Relaxed structures: amorphous Sn54Ga25In21 oxide

A learned potential made each cell by melting and quenching, and DFT then relaxed it at 0 K.

A cell of the glass, with its volume free (Ga8In8O62Sn19), relaxed in r2SCAN+rVV10:
97
Lattice="10.7128 0 0 0 10.7128 0 0 0 10.7128" pbc="T T T"
In 9.558 5.065 0.107
Sn 6.004 9.945 0.098
Sn 0.841 2.243 0.172
In 4.699 2.222 0.227
O 7.521 5.623 0.343
O 7.908 0.188 0.513
O 4.437 4.319 0.568
O 5.38 6.927 0.639
O 1.704 0.557 0.767
In 2.464 4.73 0.916
O 2.077 8.839 1.104
O 9.748 2.489 1.206
O 6.678 2.598 1.15
O 4.688 0.241 1.282
Sn 3.618 7.636 1.264
O 10.197 9.931 1.316
Ga 7.115 7.173 1.351
O 8.903 7.781 1.483
O 6.672 9.029 1.883
O 1.508 3.035 2.112
Sn 8.438 10.006 2.243
O 10.099 5.433 2.282
O 2.922 6.128 2.401
Sn 1.104 9.971 2.485
Sn 10.266 3.494 2.844
O 4.362 8.517 2.916
Sn 6.82 2.258 3.075
Ga 4.408 10.456 3.106
O 7.334 6.665 3.249
Sn 9.68 7.203 3.317
O 2.632 0.047 3.496
O 4.951 1.576 3.49
O 8.351 3.571 3.469
O 7.973 0.729 3.558
O 5.757 3.982 3.575
O 0.697 8.249 3.627
O 0.099 0.682 3.66
Ga 7.232 4.981 3.951
O 8.747 8.957 3.966
In 1.856 1.918 4.113
Ga 3.348 5.695 4.125
O 3.069 3.867 4.212
In 6.027 8.058 4.347
O 0.361 3.364 4.659
O 5.323 9.969 4.775
Sn 4.616 2.976 5.009
O 4.776 6.461 5.034
In 9.442 0.035 5.183
O 1.871 6.014 5.171
O 9.804 6.369 5.176
O 6.45 2.142 5.62
O 7.234 4.921 5.747
O 3.162 1.695 5.782
In 1.046 7.766 5.835
Sn 0.818 4.616 6.187
O 6.913 7.447 6.325
O 0.108 9.472 6.324
Sn 5.861 0.282 6.383
O 7.719 10.245 6.382
O 10.28 1.304 6.705
O 4.832 4.175 6.692
Ga 5.645 5.957 6.696
Sn 8.611 5.934 6.842
O 9.694 4.195 6.992
O 0.569 6.262 7.413
Sn 6.46 3.23 7.518
O 1.707 3.481 7.506
O 4.946 1.629 7.598
O 2.609 7.945 7.627
O 5.547 9.425 7.68
Sn 2.957 2 7.848
Sn 7.592 8.833 7.849
Ga 9.636 2.6 7.985
O 8.981 7.43 8.044
Sn 0.206 10.559 8.02
O 7.851 1.89 8.054
O 7.066 5.174 8.104
O 2.244 0.181 8.36
O 4.972 6.542 8.437
Ga 4.254 8.267 8.38
O 9.107 9.971 8.768
Sn 1.379 7.056 9.045
O 10.643 1.516 9.245
O 0.865 9.074 9.417
O 5.936 3.403 9.467
O 8.901 3.492 9.621
O 5.98 0.901 9.761
O 2.875 2.382 9.87
O 7.118 8.532 9.857
Sn 5.776 5.352 10.014
O 4.064 9.115 10.078
Sn 7.723 1.972 10.238
O 10.51 6.793 10.227
Ga 2.346 10.036 10.244
In 9.573 8.663 10.342
O 2.757 6.524 10.384
O 0.811 4.231 10.493

A cell of the glass, with its volume free (Ga9In7O62Sn19), relaxed in r2SCAN+rVV10:
97
Lattice="10.6349 0 0 0 10.6349 0 0 0 10.6349" pbc="T T T"
O 3.378 9.333 0.086
O 8.973 9.172 0.222
O 6.225 10.068 0.194
O 2.766 3.537 0.291
In 6.939 6.093 0.38
O 2.104 0.98 0.58
Ga 3.735 5.057 0.562
In 0.657 2.685 0.74
Ga 3.767 2.111 0.808
Sn 7.529 2.84 0.988
O 2.698 6.562 1.082
O 5.456 7.485 1.133
O 0.967 8.878 1.269
Sn 9.928 7.791 1.445
Ga 7.621 9.909 1.379
O 5.55 1.94 1.492
O 6.578 4.452 1.712
O 8.559 6.394 1.662
O 7.965 1.004 1.884
Ga 1.677 10.43 1.946
O 9.242 3.15 2.045
O 1.045 3.934 2.4
O 4.095 4.906 2.416
O 3.333 2.048 2.749
In 4.416 8.355 2.684
O 8.525 8.9 2.699
O 0.623 1.157 2.805
O 0.326 6.578 2.806
Sn 2.167 5.671 2.892
In 9.508 5.023 2.986
O 3.099 9.977 3.041
O 6.002 9.937 3.128
Sn 5.066 1.138 3.3
In 9.276 1.304 3.478
Sn 5.851 4.64 3.5
Ga 1.84 2.704 3.663
O 3.142 7.132 3.859
O 5.884 7.346 4.032
O 7.744 4.911 4.239
O 5.934 2.697 4.298
Sn 7.385 8.774 4.375
O 2.254 4.395 4.53
O 8.468 10.49 4.927
O 10.272 4.899 5.01
O 0.643 9.192 4.982
O 4.293 0.764 5.09
In 2.375 10.241 5.094
O 8.796 2.381 5.205
O 4.949 4.898 5.185
O 1.694 1.703 5.263
Sn 4.415 6.872 5.461
O 8.557 7.47 5.479
O 3.828 8.806 5.786
Ga 1.306 5.18 5.938
Sn 8.645 4.281 5.962
Ga 5.467 3.18 6.129
Sn 10.276 8.169 6.238
O 6.621 9.105 6.234
O 2.93 6.046 6.539
Sn 5 10.235 6.556
Sn 8.35 0.961 6.662
O 6.186 1.351 6.983
Sn 2.39 2.373 7.022
O 6.845 4.079 6.987
O 0.513 6.581 7.016
O 0.986 3.869 7.229
O 5.477 6.618 7.185
O 3.103 0.365 7.287
O 4.032 3.456 7.32
O 10.213 0.535 7.461
In 7.434 7.409 7.477
O 8.894 2.776 7.696
O 8.838 5.44 7.791
O 9.296 8.48 7.924
Sn 3.915 5.653 8.23
O 7.883 0.054 8.481
O 5.145 9.79 8.483
Ga 10.422 2.201 8.626
Ga 7.7 3.886 8.661
O 1.632 1.827 8.765
Sn 0.137 5.467 8.763
O 3.681 7.538 9.032
O 1.159 9.381 9.125
Sn 6.139 0.74 9.246
O 2.096 5.678 9.228
Sn 9.748 10.027 9.197
Sn 2.657 0.146 9.348
O 6.861 7.499 9.464
O 4.267 1.348 9.742
O 6.933 2.443 9.744
O 10.528 3.76 9.747
O 5.007 5.162 9.872
Sn 5.169 8.463 10.025
O 10.015 1.191 10.192
O 0.052 6.944 10.233
Sn 1.972 7.74 10.218
O 8.071 4.514 10.31
